Relaxed surfaces of InTeLa2 (P4/mmm)

Miller indices refer to the conventional cell with roughly a = 4.0 Å, c = 7.8 Å. A slab's termination, or an adsorbate's site, needn't be the most stable one. Unless it was free, the lattice is the bulk crystal's, which may come from another functional.

A (001) slab (4 In, 8 La and 4 Te atoms, net moment 1.3 μB), relaxed in r2SCAN:
16
Lattice="5.4036 0 0 0 5.4036 0 0 0 32.7845" pbc="T T F"
Te 0 0 8.116
La 2.702 0 9.951
La 0 2.702 9.951
In 2.702 2.702 12.04
In 0 0 12.208
La 2.702 0 14.309
La 0 2.702 14.309
Te 2.702 2.702 16.336
Te 0 0 16.449
La 2.702 0 18.476
La 0 2.702 18.476
In 2.702 2.702 20.576
In 0 0 20.745
La 2.702 0 22.833
La 0 2.702 22.833
Te 2.702 2.702 24.668

A (001) slab (2 In, 4 La and 2 Te atoms, net moment 1.4 μB), relaxed in r2SCAN with the first 4 atoms held:
8
Lattice="3.8209 0 0 0 3.8209 0 0 0 30.5704" pbc="T T F"
Te 0 0 12.106
La 1.91 1.91 14.178
In 0 0 16.392
La 1.91 1.91 18.606
In 0 0 8.02
La 1.91 1.91 10.038
Te 0 0 20.756
La 1.91 1.91 22.624
